Relaxed structures: R-3c LaAlO3(01-12) on P4/nmm Bi2OS2(001)

1 cell of LaAlO3(01-12) on 2 of Bi2OS2(001), with [2-1-10] along [110]; the film is strained by +4.6% and +4.4% in the plane and −2.8% along its normal. The learned potential PET-MAD placed the film on the substrate, for up to three pairs of terminations. DFT then relaxed up to 6 Å on each side of the interface, with the rest of the substrate held and the rest of the film rigid, and the same atoms of each slab alone.

The interface (10 Al, 16 Bi, 10 La, 38 O and 16 S atoms), relaxed in r2SCAN+rVV10:
90
Lattice="3.9508 3.9508 0 -3.9508 3.9508 0 0 0 60.48" pbc="T T F"
S 0.004 1.98 7.483
S 0.004 5.93 7.483
Bi -1.984 3.952 7.827
Bi 1.967 3.952 7.827
S -1.975 3.952 10.312
S 1.976 3.952 10.312
Bi 0 1.975 11.647
Bi 0 5.926 11.647
O 0 0 12.902
O -1.975 1.975 12.902
O 1.975 1.975 12.902
O 0 3.951 12.902
Bi -1.975 3.951 14.157
Bi 1.975 3.951 14.157
S 0 1.975 15.508
S 0 5.926 15.508
Bi 0 1.975 18.012
Bi 0 5.926 18.012
S -1.975 3.951 18.373
S 1.975 3.951 18.373
S 0 1.975 21.351
S 0 5.926 21.351
Bi -1.975 3.951 21.712
Bi 1.975 3.951 21.712
S -1.975 3.951 24.216
S 1.975 3.951 24.216
Bi 0 1.975 25.567
Bi 0 5.926 25.567
O 0 0 26.822
O -1.975 1.975 26.822
O 1.975 1.975 26.822
O 0 3.951 26.822
Bi -1.975 3.951 28.077
Bi 1.975 3.951 28.077
S 0.01 5.935 29.366
S 0.01 1.984 29.499
Bi -0.028 5.89 31.808
S 1.943 3.91 32.049
Bi 0.028 1.996 32.108
S -2.2 3.718 32.531
O 0.062 2.007 34.63
La 2.416 4.357 34.975
O 0.389 4.291 36.331
O -1.616 6.273 36.348
Al 0.385 2.344 36.377
O -1.792 2.187 36.652
O -3.727 4.105 36.665
Al 0.25 6.143 36.69
La -1.715 4.166 38.208
O 0.417 2.41 38.26
La 2.259 4.18 38.407
O 0.066 5.959 38.422
O -1.711 2.119 40.028
O -3.579 4.209 39.989
Al 0.267 2.229 40.157
Al 0.247 6.151 40.203
O 2.233 2.341 40.316
O 0.134 4.187 40.339
O 0.102 2.039 42.014
La -1.737 4.176 42.012
La 2.25 4.206 42.013
O 0.405 6.347 42.012
O 0.381 4.197 43.689
O -1.723 6.047 43.71
Al 0.253 2.222 43.849
Al 0.252 6.172 43.85
O 0.126 0.244 44.012
O -1.725 2.349 43.99
O 0.398 2.404 45.685
La -1.708 4.214 45.686
La 2.206 4.184 45.685
O 0.095 5.997 45.687
O -1.73 2.103 47.384
O -3.577 4.205 47.362
Al 0.245 2.229 47.523
Al 0.245 6.18 47.523
O 2.218 2.356 47.663
O 0.118 4.202 47.685
La 2.195 4.224 49.297
O 0.445 6.387 49.278
O 0.092 2.047 49.443
La -1.738 4.247 49.498
Al 0.268 6.222 51.009
O 0.297 4.317 51.051
O -1.618 6.208 51.07
Al 0.018 2.031 51.323
O 0.093 0.159 51.361
O -1.845 2.136 51.359
La 1.906 3.897 52.755
O 0.424 2.429 53.019

The strained slab of R-3c LaAlO3(01-12) alone (10 Al, 10 La and 30 O atoms), relaxed in r2SCAN+rVV10:
50
Lattice="3.9508 3.9508 0 -3.9508 3.9508 0 0 0 32" pbc="T T F"
O 0.065 2.003 6.819
La 2.522 4.467 7.091
Al 0.467 2.413 8.514
O 0.418 4.309 8.458
O -1.591 6.292 8.477
O -1.805 2.201 8.794
O -3.718 4.095 8.812
Al 0.249 6.141 8.843
O 0.43 2.425 10.397
La -1.707 4.165 10.354
La 2.281 4.201 10.543
O 0.067 5.956 10.574
O -3.569 4.218 12.132
O -1.701 2.129 12.171
Al 0.281 2.241 12.303
Al 0.251 6.155 12.351
O 2.241 2.348 12.465
O 0.141 4.194 12.487
O 0.11 2.045 14.162
La -1.73 4.183 14.16
La 2.258 4.213 14.161
O 0.413 6.354 14.161
O 0.389 4.204 15.837
O -1.716 6.053 15.859
Al 0.26 2.228 15.998
Al 0.259 6.179 15.998
O -1.718 2.355 16.138
O 0.133 0.251 16.16
O 0.405 2.411 17.834
La -1.701 4.221 17.834
La 2.213 4.19 17.834
O 0.102 6.004 17.835
O -1.723 2.11 19.532
O -3.57 4.212 19.511
Al 0.252 2.236 19.672
Al 0.253 6.187 19.671
O 2.225 2.363 19.811
O 0.126 4.209 19.833
La 2.203 4.23 21.445
O 0.452 6.394 21.426
O 0.099 2.054 21.591
La -1.73 4.253 21.646
O 0.305 4.324 23.199
O -1.611 6.215 23.219
Al 0.275 6.228 23.157
O 0.1 0.166 23.509
Al 0.025 2.038 23.471
O -1.837 2.142 23.507
La 1.914 3.903 24.903
O 0.431 2.435 25.168
